Relaxed structures from a DFT study of Ru on Co's site at the prismatic ⟨a⟩ edge dislocation in Co (P63/mmc)

They can include metastable forms and reference structures, such as a clean host or a free molecule. Learned potentials proposed many of the starting structures, and made any amorphous part.

The defect in the dipole's cell (Co647Ru, net moment 1071.4 μB), relaxed in RPBE with the first 420 atoms held:
648
Lattice="34.2018 0 0 1.196 26.1624 0 0 0 8.156" pbc="T T T"
Co 23.13 1.136 0.001
Co 25.724 1.114 0.001
Co 20.522 1.218 0.001
Co 28.325 1.156 0.001
Co 30.947 1.248 0.001
Co 17.907 1.325 0.001
Co 15.282 1.448 0.001
Co 33.582 1.363 0.001
Co 12.645 1.569 0.001
Co 10.004 1.654 0.001
Co 21.863 3.33 0.001
Co 24.433 3.286 0.001
Co 27.003 3.29 0.001
Co 29.584 3.343 0.001
Co 19.279 3.416 0.001
Co 32.184 3.433 0.001
Co 0.604 3.548 0.001
Co 16.681 3.523 0.001
Co 14.055 3.643 0.001
Co 3.256 3.677 0.001
Co 5.948 3.788 0.001
Co 8.689 3.794 0.001
Co 11.393 3.764 0.001
Co 20.625 5.539 0.001
Co 23.17 5.476 0.001
Co 25.712 5.454 0
Co 28.258 5.478 0
Co 30.814 5.542 0
Co 18.069 5.632 0.001
Co 33.387 5.639 0
Co 15.489 5.74 0.001
Co 1.791 5.756 0
Co 4.462 5.893 0
Co 12.86 5.859 0.001
Co 7.307 5.96 0.001
Co 10.089 5.976 0.001
Co 24.451 7.643 0
Co 26.961 7.641 0
Co 21.945 7.691 0.001
Co 29.471 7.686 0
Co 19.448 7.778 0.001
Co 31.973 7.774 0
Co 16.964 7.889 0.001
Co 34.456 7.896 0.001
Co 14.511 8.026 0.001
Co 2.693 8.055 0.001
Co 12.108 8.194 0.001
Co 5.075 8.252 0.001
Co 7.418 8.374 0.002
Co 9.756 8.363 0.001
Co 25.699 9.824 0
Co 28.177 9.848 0
Co 20.755 9.941 0.001
Co 23.222 9.857 0
Co 30.647 9.928 0
Co 33.101 10.05 0.001
Co 18.301 10.056 0.001
Co 1.332 10.203 0.001
Co 15.864 10.191 0.001
Co 13.442 10.341 0.001
Co 24.464 12.03 0
Co 26.921 12.021 0
Co 22.016 12.106 0.001
Co 29.372 12.085 0
Co 19.579 12.227 0.001
Co 31.811 12.207 0.001
Co 17.148 12.363 0.001
Co 25.688 14.207 0
Co 28.122 14.243 0
Co 23.255 14.27 0
Co 20.83 14.395 0.001
Co 30.55 14.361 0
Co 18.404 14.535 0.001
Co 24.494 16.426 0
Co 26.886 16.402 0
Co 29.284 16.504 0
Co 22.092 16.554 0.001
Co 19.679 16.699 0.001
Co 17.246 16.829 0.001
Co 23.391 18.729 0.001
Co 25.705 18.685 0
Co 28.006 18.699 0
Co 30.348 18.81 0.001
Co 21.021 18.854 0.001
Co 18.587 18.973 0.001
Co 22.736 20.983 0.001
Co 25.505 20.987 0.001
Co 28.481 20.964 0.001
Co 31.164 21.04 0.001
Co 20.099 21.076 0.001
Co 17.513 21.182 0.001
Co 24.211 23.03 0.001
Co 26.966 22.966 0.001
Co 21.553 23.127 0.001
Co 29.68 23.074 0.001
Co 18.925 23.246 0.001
Co 32.335 23.191 0.001
Co 16.319 23.366 0.001
Co 25.616 25.117 0.001
Co 28.252 25.14 0.001
Co 22.968 25.197 0.001
Co 30.901 25.236 0.001
Co 20.338 25.301 0.001
Co 17.711 25.425 0.001
Co 33.546 25.354 0.001
Co 15.089 25.548 0.001
Co 21.805 0.52 2.04
Co 24.421 0.459 2.04
Co 27.035 0.479 2.04
Co 19.189 0.621 2.04
Co 29.657 0.562 2.04
Co 16.566 0.744 2.04
Co 32.291 0.679 2.04
Co 13.939 0.867 2.04
Co 11.309 0.97 2.04
Co 23.138 2.623 2.04
Co 25.718 2.604 2.04
Co 28.304 2.644 2.04
Co 20.552 2.698 2.04
Co 30.901 2.732 2.04
Co 17.96 2.802 2.04
Co 33.513 2.845 2.04
Co 15.352 2.922 2.04
Co 1.942 2.969 2.04
Co 12.724 3.042 2.04
Co 4.597 3.087 2.04
Co 10.064 3.137 2.04
Co 7.308 3.195 2.04
Co 21.884 4.802 2.04
Co 24.435 4.759 2.039
Co 26.988 4.764 2.04
Co 29.547 4.817 2.04
Co 19.329 4.884 2.04
Co 32.116 4.905 2.04
Co 0.498 5.011 2.04
Co 16.766 4.986 2.04
Co 3.113 5.12 2.04
Co 14.178 5.092 2.04
Co 5.794 5.2 2.04
Co 8.76 5.176 2.04
Co 11.54 5.184 2.04
Co 23.183 6.936 2.039
Co 25.704 6.915 2.039
Co 28.227 6.94 2.039
Co 20.671 6.998 2.04
Co 30.746 7.003 2.039
Co 18.172 7.089 2.04
Co 33.251 7.098 2.04
Co 1.523 7.213 2.04
Co 15.695 7.195 2.04
Co 3.937 7.349 2.04
Co 13.263 7.314 2.04
Co 10.896 7.438 2.04
Co 6.281 7.463 2.041
Co 8.582 7.479 2.041
Co 21.96 9.141 2.04
Co 24.448 9.093 2.039
Co 26.944 9.091 2.039
Co 29.437 9.137 2.039
Co 19.489 9.227 2.04
Co 31.914 9.225 2.04
Co 17.037 9.339 2.04
Co 34.367 9.346 2.04
Co 2.593 9.495 2.04
Co 14.605 9.47 2.04
Co 12.192 9.616 2.04
Co 23.212 11.297 2.04
Co 25.688 11.263 2.039
Co 28.169 11.288 2.039
Co 20.752 11.383 2.04
Co 30.635 11.369 2.039
Co 18.31 11.501 2.04
Co 33.081 11.494 2.04
Co 15.879 11.634 2.04
Co 26.918 13.445 2.039
Co 21.997 13.539 2.04
Co 24.45 13.456 2.039
Co 29.378 13.515 2.039
Co 31.818 13.644 2.04
Co 19.564 13.668 2.04
Co 17.136 13.806 2.04
Co 25.687 15.6 2.039
Co 28.112 15.644 2.039
Co 23.259 15.68 2.039
Co 20.842 15.829 2.04
Co 30.534 15.785 2.04
Co 18.42 15.979 2.04
Co 24.53 17.805 2.039
Co 26.868 17.79 2.039
Co 29.211 17.906 2.04
Co 22.177 17.977 2.04
Co 19.773 18.144 2.04
Co 24.181 20.189 2.04
Co 26.966 20.205 2.04
Co 21.416 20.31 2.04
Co 29.812 20.266 2.04
Co 18.789 20.428 2.04
Co 22.882 22.404 2.04
Co 25.585 22.369 2.04
Co 28.327 22.375 2.04
Co 20.222 22.526 2.04
Co 31.02 22.483 2.04
Co 17.597 22.646 2.04
Co 24.272 24.513 2.04
Co 26.94 24.482 2.04
Co 21.631 24.599 2.04
Co 29.596 24.552 2.04
Co 18.995 24.721 2.04
Co 32.25 24.669 2.04
Co 16.37 24.843 2.04
Co 23.13 1.136 4.079
Co 25.724 1.114 4.079
Co 20.522 1.218 4.079
Co 28.325 1.156 4.079
Co 30.947 1.248 4.079
Co 17.907 1.325 4.079
Co 15.282 1.448 4.079
Co 33.582 1.363 4.079
Co 12.645 1.569 4.079
Co 10.004 1.654 4.079
Co 21.863 3.33 4.079
Co 24.433 3.286 4.079
Co 27.003 3.29 4.079
Co 29.584 3.343 4.079
Co 19.279 3.416 4.079
Co 32.184 3.433 4.079
Co 0.604 3.548 4.078
Co 16.681 3.523 4.079
Co 14.055 3.643 4.079
Co 3.256 3.677 4.079
Co 5.948 3.788 4.079
Co 8.689 3.794 4.079
Co 11.393 3.764 4.079
Co 20.625 5.539 4.079
Co 23.17 5.476 4.079
Co 25.712 5.454 4.078
Co 28.258 5.478 4.078
Co 30.814 5.542 4.078
Co 18.069 5.632 4.079
Co 33.387 5.639 4.078
Co 15.489 5.74 4.079
Co 1.791 5.756 4.078
Co 4.462 5.893 4.078
Co 12.86 5.859 4.079
Co 7.307 5.96 4.079
Co 10.089 5.976 4.079
Co 24.451 7.643 4.078
Co 26.961 7.641 4.078
Co 21.945 7.691 4.079
Co 29.471 7.686 4.078
Co 19.448 7.778 4.079
Co 31.973 7.774 4.078
Co 16.964 7.889 4.079
Co 34.456 7.897 4.079
Co 14.511 8.026 4.079
Co 2.693 8.055 4.079
Co 12.108 8.194 4.079
Co 5.075 8.252 4.079
Co 7.418 8.374 4.08
Co 9.756 8.363 4.079
Co 25.699 9.824 4.078
Co 28.177 9.848 4.078
Co 20.755 9.941 4.079
Co 23.222 9.857 4.078
Co 30.647 9.928 4.078
Co 33.101 10.05 4.079
Co 18.301 10.056 4.079
Co 1.332 10.203 4.079
Co 15.864 10.191 4.079
Co 13.442 10.341 4.079
Co 24.464 12.03 4.078
Co 26.921 12.021 4.078
Co 22.016 12.106 4.079
Co 29.372 12.085 4.078
Co 19.579 12.227 4.079
Co 31.811 12.207 4.079
Co 17.148 12.363 4.079
Co 25.688 14.207 4.078
Co 28.122 14.243 4.078
Co 23.255 14.27 4.078
Co 20.83 14.395 4.079
Co 30.55 14.361 4.078
Co 18.404 14.535 4.079
Co 24.494 16.426 4.078
Co 26.886 16.402 4.078
Co 29.284 16.504 4.078
Co 22.092 16.554 4.079
Co 19.679 16.699 4.079
Co 17.246 16.829 4.079
Co 23.391 18.729 4.079
Co 25.705 18.685 4.078
Co 28.006 18.699 4.078
Co 30.348 18.81 4.079
Co 21.021 18.854 4.079
Co 18.587 18.973 4.079
Co 22.736 20.983 4.079
Co 25.505 20.987 4.079
Co 28.481 20.964 4.079
Co 31.164 21.04 4.079
Co 20.099 21.076 4.079
Co 17.513 21.182 4.079
Co 24.211 23.03 4.079
Co 26.966 22.966 4.079
Co 21.553 23.127 4.079
Co 29.68 23.074 4.079
Co 18.925 23.246 4.079
Co 32.335 23.191 4.079
Co 16.319 23.366 4.079
Co 25.616 25.117 4.079
Co 28.252 25.14 4.079
Co 22.968 25.197 4.079
Co 30.901 25.236 4.079
Co 20.338 25.301 4.079
Co 17.711 25.425 4.079
Co 33.546 25.354 4.079
Co 15.089 25.548 4.079
Co 21.805 0.52 6.118
Co 24.421 0.459 6.118
Co 27.035 0.479 6.118
Co 19.189 0.621 6.118
Co 29.657 0.562 6.118
Co 16.566 0.744 6.118
Co 32.291 0.679 6.118
Co 13.939 0.867 6.118
Co 11.309 0.97 6.118
Co 23.138 2.623 6.118
Co 25.718 2.604 6.118
Co 28.304 2.644 6.118
Co 20.552 2.698 6.118
Co 30.901 2.732 6.118
Co 17.96 2.802 6.118
Co 33.513 2.845 6.118
Co 15.352 2.922 6.118
Co 1.942 2.969 6.118
Co 12.724 3.042 6.118
Co 4.597 3.087 6.118
Co 10.064 3.137 6.118
Co 7.308 3.195 6.118
Co 21.884 4.802 6.118
Co 24.435 4.759 6.117
Co 26.988 4.764 6.118
Co 29.547 4.817 6.118
Co 19.329 4.884 6.118
Co 32.116 4.905 6.118
Co 0.498 5.011 6.118
Co 16.766 4.986 6.118
Co 3.113 5.12 6.118
Co 14.178 5.092 6.118
Co 5.794 5.2 6.118
Co 8.76 5.176 6.118
Co 11.54 5.184 6.118
Co 23.183 6.936 6.117
Co 25.704 6.915 6.117
Co 28.227 6.94 6.117
Co 20.671 6.998 6.118
Co 30.746 7.003 6.117
Co 18.172 7.089 6.118
Co 33.251 7.098 6.118
Co 1.523 7.213 6.118
Co 15.695 7.195 6.118
Co 3.937 7.349 6.118
Co 13.263 7.314 6.118
Co 10.896 7.438 6.118
Co 6.281 7.463 6.119
Co 8.582 7.479 6.119
Co 21.96 9.141 6.118
Co 24.448 9.093 6.117
Co 26.944 9.091 6.117
Co 29.437 9.137 6.117
Co 19.489 9.227 6.118
Co 31.914 9.225 6.118
Co 17.037 9.339 6.118
Co 34.367 9.346 6.118
Co 2.593 9.495 6.118
Co 14.605 9.47 6.118
Co 12.192 9.616 6.118
Co 23.212 11.297 6.118
Co 25.688 11.263 6.117
Co 28.169 11.288 6.117
Co 20.752 11.383 6.118
Co 30.635 11.369 6.117
Co 18.31 11.501 6.118
Co 33.081 11.494 6.118
Co 15.879 11.634 6.118
Co 26.918 13.445 6.117
Co 21.997 13.539 6.118
Co 24.45 13.456 6.117
Co 29.378 13.515 6.117
Co 31.818 13.644 6.118
Co 19.564 13.668 6.118
Co 17.136 13.806 6.118
Co 25.687 15.6 6.117
Co 28.112 15.644 6.117
Co 23.259 15.68 6.117
Co 20.842 15.829 6.118
Co 30.534 15.785 6.118
Co 18.42 15.979 6.118
Co 24.53 17.805 6.117
Co 26.868 17.79 6.117
Co 29.211 17.906 6.117
Co 22.177 17.977 6.118
Co 19.773 18.144 6.118
Co 24.181 20.189 6.118
Co 26.966 20.205 6.118
Co 21.416 20.31 6.118
Co 29.812 20.266 6.118
Co 18.789 20.428 6.118
Co 22.882 22.404 6.118
Co 25.585 22.369 6.118
Co 28.327 22.375 6.118
Co 20.222 22.526 6.118
Co 31.02 22.483 6.118
Co 17.597 22.646 6.118
Co 24.272 24.513 6.118
Co 26.94 24.482 6.118
Co 21.631 24.599 6.118
Co 29.596 24.552 6.118
Co 18.995 24.721 6.118
Co 32.25 24.669 6.118
Co 16.37 24.843 6.118
Co 2.026 1.491 0.001
Co 4.681 1.609 0.001
Co 7.336 1.68 0.001
Co 3.75 10.372 0.002
Co 6.172 10.514 0.002
Co 11.025 10.486 0.002
Co 8.597 10.562 0.002
Co 34.239 12.358 0.001
Co 2.465 12.513 0.001
Co 14.72 12.501 0.001
Co 4.904 12.64 0.001
Co 12.286 12.628 0.001
Co 7.365 12.711 0.003
Co 9.834 12.705 0.001
Co 32.973 14.515 0.001
Co 1.201 14.665 0.001
Co 15.974 14.668 0.001
Co 3.647 14.789 0.002
Co 13.531 14.785 0.001
Co 6.112 14.865 0.003
Co 8.595 14.892 0.003
Co 11.071 14.868 0.002
Co 31.691 16.664 0.001
Co 34.117 16.813 0.001
Co 2.367 16.935 0.002
Co 14.795 16.94 0.002
Co 12.324 17.025 0.002
Co 7.337 17.051 0.026
Co 32.758 18.947 0.001
Co 1.025 19.063 0.001
Co 16.112 19.08 0.002
Co 3.524 19.162 0.003
Co 6.033 19.234 0.028
Co 11.108 19.233 0.003
Co 13.616 19.17 0.001
Co 8.597 19.26 0.027
Co 33.777 21.15 0.001
Co 2.155 21.26 0.002
Co 14.954 21.285 0.002
Co 4.721 21.351 0.003
Co 9.855 21.413 0.003
Co 12.404 21.368 0.003
Co 34.962 23.317 0.002
Co 3.371 23.433 0.001
Co 5.973 23.518 0.002
Co 11.146 23.547 0.001
Co 13.73 23.472 0.002
Co 8.562 23.561 0.002
Co 1.983 25.483 0.002
Co 4.618 25.6 0.001
Co 12.475 25.648 0.002
Co 7.243 25.684 0.001
Co 9.858 25.706 0.002
Co 0.73 0.807 2.04
Co 3.376 0.925 2.04
Co 6.025 1.022 2.04
Co 8.662 1.048 2.04
Co 5.001 9.654 2.04
Co 9.791 9.74 2.04
Co 7.399 9.759 2.041
Co 1.309 11.643 2.04
Co 3.732 11.796 2.04
Co 13.455 11.773 2.04
Co 6.161 11.916 2.041
Co 11.029 11.895 2.04
Co 8.596 11.955 2.04
Co 34.245 13.8 2.04
Co 14.706 13.942 2.04
Co 2.471 13.952 2.04
Co 4.909 14.072 2.04
Co 7.362 14.141 2.04
Co 9.821 14.132 2.04
Co 12.269 14.061 2.04
Co 32.95 15.955 2.04
Co 1.18 16.108 2.04
Co 15.983 16.112 2.04
Co 3.632 16.231 2.04
Co 13.53 16.226 2.04
Co 6.096 16.308 2.041
Co 8.592 16.334 2.04
Co 11.064 16.307 2.04
Co 31.589 18.103 2.04
Co 17.32 18.279 2.04
Co 34.025 18.262 2.04
Co 2.303 18.386 2.04
Co 14.837 18.389 2.04
Co 4.8 18.47 2.04
Co 7.32 18.523 2.04
Co 9.84 18.517 2.04
Co 12.341 18.475 2.04
Co 32.484 20.404 2.04
Co 16.212 20.536 2.04
Co 35.09 20.522 2.04
Co 3.462 20.62 2.04
Co 13.657 20.628 2.04
Co 6.021 20.697 2.04
Co 8.569 20.722 2.04
Co 11.112 20.69 2.04
Co 33.672 22.612 2.04
Co 2.091 22.729 2.04
Co 4.691 22.824 2.04
Co 12.418 22.838 2.04
Co 15 22.752 2.04
Co 7.276 22.877 2.04
Co 9.849 22.884 2.04
Co 34.895 24.798 2.04
Co 3.327 24.916 2.04
Co 5.952 25.008 2.04
Co 11.149 25.032 2.04
Co 13.757 24.951 2.04
Co 8.555 25.052 2.04
Co 2.026 1.491 4.079
Co 4.681 1.609 4.079
Co 7.336 1.68 4.079
Co 3.75 10.372 4.079
Co 6.172 10.514 4.079
Co 11.025 10.486 4.079
Co 8.597 10.562 4.079
Co 34.239 12.358 4.079
Co 2.465 12.513 4.079
Co 14.72 12.501 4.079
Co 4.904 12.64 4.08
Co 12.286 12.627 4.079
Co 7.365 12.711 4.078
Co 9.834 12.705 4.08
Co 32.973 14.515 4.079
Co 1.201 14.665 4.08
Co 15.974 14.668 4.079
Co 3.647 14.789 4.079
Co 13.531 14.785 4.079
Co 6.112 14.865 4.078
Co 8.595 14.892 4.078
Co 11.071 14.868 4.079
Co 31.691 16.664 4.079
Co 34.117 16.813 4.079
Co 2.367 16.935 4.078
Co 14.795 16.94 4.079
Co 4.844 17.025 4.084
Co 12.324 17.026 4.078
Co 7.337 17.051 4.054
Co 9.834 17.072 4.085
Co 32.758 18.947 4.079
Co 1.025 19.063 4.08
Co 16.112 19.08 4.079
Co 3.524 19.162 4.078
Co 6.033 19.234 4.053
Co 11.108 19.233 4.078
Co 13.616 19.17 4.08
Co 8.597 19.26 4.053
Co 33.777 21.15 4.079
Co 2.155 21.26 4.078
Co 14.954 21.285 4.079
Co 4.721 21.351 4.078
Co 7.291 21.398 4.085
Co 9.855 21.413 4.078
Co 12.404 21.368 4.078
Co 34.962 23.317 4.079
Co 3.371 23.433 4.08
Co 5.973 23.518 4.079
Co 11.146 23.547 4.08
Co 13.73 23.472 4.079
Co 8.562 23.561 4.079
Co 1.983 25.483 4.079
Co 4.618 25.6 4.079
Co 12.475 25.648 4.079
Co 7.243 25.684 4.08
Co 9.858 25.706 4.079
Co 0.728 0.808 6.118
Co 3.376 0.926 6.118
Co 6.025 1.023 6.118
Co 8.662 1.049 6.118
Co 5.001 9.654 6.118
Co 9.791 9.739 6.118
Co 7.399 9.758 6.119
Co 1.308 11.643 6.118
Co 3.731 11.794 6.118
Co 13.455 11.773 6.118
Co 6.16 11.914 6.118
Co 11.031 11.893 6.118
Co 8.597 11.953 6.118
Co 34.243 13.799 6.118
Co 2.469 13.95 6.118
Co 14.707 13.941 6.118
Co 4.905 14.066 6.118
Co 7.362 14.131 6.118
Co 9.825 14.126 6.118
Co 12.271 14.059 6.118
Co 32.949 15.955 6.118
Co 1.177 16.107 6.118
Co 15.984 16.112 6.118
Co 3.626 16.228 6.118
Co 13.533 16.225 6.118
Co 6.09 16.278 6.118
Co 8.599 16.305 6.118
Co 11.07 16.304 6.118
Co 31.588 18.103 6.118
Co 17.321 18.279 6.118
Co 34.021 18.262 6.118
Co 2.293 18.386 6.118
Co 14.841 18.389 6.118
Co 4.769 18.48 6.118
Ru 7.32 18.525 6.118
Co 9.872 18.527 6.118
Co 12.351 18.474 6.118
Co 32.484 20.404 6.118
Co 16.212 20.536 6.118
Co 35.087 20.523 6.118
Co 3.453 20.626 6.118
Co 13.66 20.629 6.118
Co 5.995 20.719 6.118
Co 8.595 20.745 6.118
Co 11.122 20.696 6.118
Co 33.671 22.613 6.118
Co 2.088 22.732 6.118
Co 4.685 22.832 6.118
Co 12.421 22.84 6.118
Co 15.002 22.753 6.118
Co 7.276 22.884 6.118
Co 9.854 22.893 6.118
Co 34.894 24.799 6.118
Co 3.325 24.92 6.118
Co 5.951 25.011 6.118
Co 11.152 25.036 6.118
Co 13.758 24.951 6.118
Co 8.556 25.055 6.118
Co 4.844 17.024 8.152
Co 9.834 17.073 8.152
Co 7.291 21.398 8.152

The defect in the perfect supercell (Co255Ru, net moment 422.5 μB), relaxed in RPBE with the first 38 atoms held:
256
Lattice="20.1267 0 0 10.0633 17.4302 0 0 0 8.156" pbc="T T T"
Co 10.063 1.453 0
Co 10.063 5.81 0
Co 8.805 7.989 0
Co 11.321 7.989 0
Co 15.095 10.168 0
Co 25.159 10.168 0
Co 18.869 12.346 0
Co 21.385 12.346 0
Co 20.127 14.525 0
Co 10.063 2.905 2.039
Co 10.063 7.263 2.039
Co 6.29 9.441 2.039
Co 13.837 9.441 2.039
Co 17.611 11.62 2.039
Co 20.127 11.62 2.039
Co 22.643 11.62 2.039
Co 18.869 13.799 2.039
Co 21.385 13.799 2.039
Co 20.127 15.978 2.039
Co 10.063 1.453 4.078
Co 10.063 5.81 4.078
Co 8.805 7.989 4.078
Co 11.321 7.989 4.078
Co 15.095 10.168 4.078
Co 25.159 10.168 4.078
Co 18.869 12.346 4.078
Co 21.385 12.346 4.078
Co 20.127 14.525 4.078
Co 10.063 2.905 6.117
Co 10.063 7.263 6.117
Co 6.29 9.441 6.117
Co 13.837 9.441 6.117
Co 17.611 11.62 6.117
Co 20.127 11.62 6.117
Co 22.643 11.62 6.117
Co 18.869 13.799 6.117
Co 21.385 13.799 6.117
Co 20.127 15.978 6.117
Co 17.571 1.449 -0.001
Co 2.559 1.45 0
Co 5.048 1.454 0
Co 7.555 1.454 0
Co 12.575 1.455 0
Co 15.083 1.454 0
Ru 20.128 1.453 -0.001
Co 3.785 3.638 0
Co 6.296 3.634 0
Co 8.808 3.633 0
Co 11.322 3.633 0
Co 13.834 3.635 0
Co 16.346 3.638 0
Co 18.853 3.671 0
Co 21.404 3.67 0
Co 5.037 5.814 0
Co 7.55 5.812 0
Co 12.578 5.812 0
Co 15.093 5.814 0
Co 17.605 5.824 0
Co 20.129 5.824 0
Co 22.652 5.823 0
Co 6.292 7.991 0
Co 13.837 7.99 0
Co 16.351 7.995 0
Co 18.869 7.995 0
Co 21.388 7.995 0
Co 23.906 7.995 0
Co 7.55 10.168 0
Co 10.065 10.166 0
Co 12.58 10.167 0
Co 17.612 10.169 0
Co 20.128 10.17 0
Co 22.645 10.17 0
Co 8.807 12.343 0
Co 11.324 12.342 0
Co 13.841 12.342 0
Co 16.355 12.346 0
Co 23.902 12.347 0
Co 26.416 12.342 0
Co 10.066 14.516 0
Co 12.588 14.514 0
Co 15.101 14.522 0
Co 17.614 14.525 0
Co 22.643 14.525 0
Co 25.157 14.523 0
Co 27.67 14.514 0
Co 11.348 16.67 0
Co 13.85 16.699 0
Co 16.36 16.704 0
Co 18.872 16.704 0
Co 21.386 16.705 0
Co 23.898 16.704 0
Co 26.407 16.699 -0.001
Co 28.909 16.672 -0.001
Co 3.782 0.721 2.041
Co 6.293 0.724 2.039
Co 8.805 0.725 2.039
Co 11.318 0.725 2.039
Co 13.83 0.724 2.038
Co 16.341 0.721 2.039
Co 2.514 2.904 2.034
Co 5.032 2.903 2.04
Co 7.547 2.904 2.039
Co 12.576 2.905 2.039
Co 15.091 2.904 2.039
Co 17.609 2.904 2.033
Co 3.773 5.085 2.04
Co 6.288 5.083 2.039
Co 8.803 5.083 2.039
Co 11.319 5.084 2.039
Co 13.834 5.083 2.039
Co 16.35 5.085 2.039
Co 18.865 5.094 2.04
Co 21.384 5.094 2.041
Co 5.031 7.263 2.039
Co 7.546 7.261 2.039
Co 12.577 7.262 2.039
Co 15.092 7.263 2.039
Co 17.607 7.267 2.039
Co 20.125 7.269 2.04
Co 22.642 7.266 2.039
Co 8.804 9.44 2.039
Co 11.32 9.44 2.039
Co 16.351 9.442 2.039
Co 18.867 9.444 2.039
Co 21.383 9.444 2.039
Co 23.899 9.442 2.039
Co 7.546 11.618 2.039
Co 10.062 11.618 2.039
Co 12.578 11.618 2.039
Co 15.095 11.618 2.039
Co 25.156 11.618 2.039
Co 8.803 13.796 2.039
Co 11.321 13.796 2.039
Co 13.839 13.794 2.039
Co 16.354 13.796 2.039
Co 23.897 13.796 2.039
Co 26.411 13.794 2.038
Co 10.061 15.977 2.033
Co 12.586 15.97 2.04
Co 15.1 15.973 2.04
Co 17.613 15.975 2.039
Co 22.639 15.976 2.039
Co 25.15 15.973 2.04
Co 27.664 15.97 2.039
Co 1.275 0.714 2.066
Co 18.847 0.714 2.063
Co 20.125 2.926 2.066
Co 2.528 1.459 4.078
Co 5.038 1.454 4.078
Co 7.551 1.454 4.078
Co 12.578 1.455 4.078
Co 15.092 1.454 4.077
Co 17.603 1.459 4.077
Co 20.129 1.454 4.078
Co 3.779 3.635 4.078
Co 6.293 3.633 4.078
Co 8.808 3.632 4.078
Co 11.322 3.633 4.078
Co 13.837 3.634 4.078
Co 16.352 3.635 4.078
Co 18.861 3.639 4.077
Co 21.396 3.639 4.078
Co 5.035 5.812 4.078
Co 7.549 5.811 4.078
Co 12.579 5.812 4.078
Co 15.095 5.812 4.078
Co 17.61 5.815 4.078
Co 20.129 5.813 4.078
Co 22.647 5.815 4.078
Co 6.292 7.991 4.078
Co 13.837 7.99 4.078
Co 16.353 7.992 4.078
Co 18.87 7.992 4.078
Co 21.387 7.992 4.078
Co 23.904 7.992 4.078
Co 7.55 10.168 4.078
Co 10.065 10.167 4.078
Co 12.58 10.167 4.078
Co 17.612 10.169 4.078
Co 20.128 10.169 4.078
Co 22.645 10.17 4.078
Co 8.808 12.345 4.078
Co 11.324 12.345 4.078
Co 13.84 12.345 4.078
Co 16.355 12.346 4.078
Co 23.902 12.347 4.078
Co 26.418 12.345 4.078
Co 10.066 14.523 4.078
Co 12.584 14.522 4.078
Co 15.098 14.524 4.078
Co 17.613 14.526 4.078
Co 22.644 14.526 4.078
Co 25.16 14.525 4.078
Co 27.674 14.522 4.077
Co 11.324 16.694 4.077
Co 13.841 16.704 4.078
Co 16.357 16.704 4.078
Co 18.872 16.704 4.078
Co 21.386 16.705 4.078
Co 23.901 16.705 4.078
Co 26.417 16.705 4.077
Co 28.933 16.694 4.077
Co 1.276 0.715 6.09
Co 3.782 0.721 6.116
Co 6.293 0.724 6.117
Co 8.805 0.725 6.117
Co 11.318 0.725 6.117
Co 13.83 0.724 6.117
Co 16.341 0.721 6.115
Co 18.848 0.714 6.09
Co 2.514 2.904 6.122
Co 5.032 2.903 6.116
Co 7.547 2.904 6.117
Co 12.576 2.905 6.117
Co 15.091 2.904 6.116
Co 17.609 2.904 6.122
Co 20.125 2.927 6.09
Co 3.772 5.085 6.116
Co 6.288 5.083 6.117
Co 8.803 5.083 6.117
Co 11.319 5.084 6.117
Co 13.834 5.083 6.117
Co 16.35 5.085 6.116
Co 18.865 5.094 6.115
Co 21.384 5.094 6.116
Co 5.03 7.263 6.117
Co 7.546 7.261 6.117
Co 12.577 7.262 6.117
Co 15.092 7.263 6.117
Co 17.607 7.267 6.117
Co 20.125 7.269 6.116
Co 22.642 7.267 6.117
Co 8.804 9.44 6.117
Co 11.32 9.44 6.117
Co 16.351 9.442 6.117
Co 18.867 9.444 6.117
Co 21.383 9.444 6.117
Co 23.899 9.442 6.117
Co 7.546 11.618 6.117
Co 10.062 11.618 6.117
Co 12.578 11.618 6.117
Co 15.095 11.618 6.117
Co 25.156 11.618 6.117
Co 8.803 13.796 6.116
Co 11.321 13.796 6.116
Co 13.839 13.794 6.117
Co 16.354 13.796 6.117
Co 23.897 13.797 6.117
Co 26.411 13.794 6.117
Co 10.062 15.977 6.122
Co 12.586 15.97 6.115
Co 15.1 15.972 6.116
Co 17.613 15.975 6.117
Co 22.639 15.976 6.117
Co 25.15 15.973 6.115
Co 27.664 15.97 6.115
